Relaxed surfaces of Mn4FeGe3 (P-31m)

Miller indices refer to the conventional cell with roughly a = 7.2 Å, c = 5.0 Å. A slab's termination, or an adsorbate's site, needn't be the most stable one. Unless it was free, the lattice is the bulk crystal's, which may come from another functional.

A (0001) slab with S added as an adsorbate (4 Fe, 12 Ge, 16 Mn and 1 S atoms, net moment 55.3 μB), relaxed in RPBE with the first 17 atoms held:
33
Lattice="7.2085 0 0 -3.6042 6.2427 0 0 0 24.2335" pbc="T T F"
Fe 3.604 2.081 6.09
Ge -1.354 2.459 6.896
Ge 2.152 3.841 6.896
Ge -0.798 6.186 6.896
Mn 5.363 0.037 7.307
Mn 0.955 1.58 7.307
Mn 4.495 4.626 7.307
Mn 0 4.162 8.24
Mn 3.604 2.081 8.429
Mn -0.872 1.524 9.579
Mn 2.721 4.725 9.579
Mn -1.848 6.236 9.579
Ge 4.35 0.001 9.666
Ge 1.43 2.475 9.666
Ge 5.033 3.767 9.666
Fe 0 4.162 10.791
Fe 3.604 2.081 10.942
Ge 2.847 0.003 12.1
Mn 5.455 0 12.116
Mn 0.877 1.519 12.116
Ge 5.782 2.464 12.1
Ge 2.184 3.776 12.1
Mn -2.727 4.724 12.116
Mn 0 4.162 13.276
Mn 3.604 2.081 13.47
Mn -0.842 1.549 14.508
Mn 2.684 4.739 14.508
Mn -1.842 6.197 14.508
Ge 4.312 0.041 14.694
Ge 1.484 2.488 14.694
Ge 5.017 3.714 14.694
Fe 0 4.162 15.622
S 0 0 16.038

A (0001) slab (4 Fe, 12 Ge and 16 Mn atoms, net moment 56.3 μB), relaxed in RPBE with the first 17 atoms held:
32
Lattice="7.2085 0 0 -3.6042 6.2427 0 0 0 24.2335" pbc="T T F"
Fe 3.604 2.081 6.09
Ge -1.354 2.459 6.896
Ge 2.152 3.841 6.896
Ge -0.798 6.186 6.896
Mn 5.363 0.037 7.307
Mn 0.955 1.58 7.307
Mn 4.495 4.626 7.307
Mn 0 4.162 8.24
Mn 3.604 2.081 8.429
Mn -0.872 1.524 9.579
Mn 2.721 4.725 9.579
Mn -1.848 6.236 9.579
Ge 4.35 0.001 9.666
Ge 1.43 2.475 9.666
Ge 5.033 3.767 9.666
Fe 0 4.162 10.791
Fe 3.604 2.081 10.942
Ge -1.428 2.476 12.065
Ge 2.175 3.768 12.065
Ge -0.746 6.242 12.065
Mn 5.451 0.007 12.153
Mn 0.884 1.519 12.153
Mn 4.477 4.718 12.153
Mn 0 4.162 13.306
Mn 3.604 2.081 13.493
Mn -0.888 1.617 14.425
Mn 2.649 4.665 14.425
Mn -1.76 6.204 14.425
Ge 4.401 0.058 14.839
Ge 1.454 2.402 14.838
Ge 4.957 3.782 14.839
Fe 0 4.162 15.647
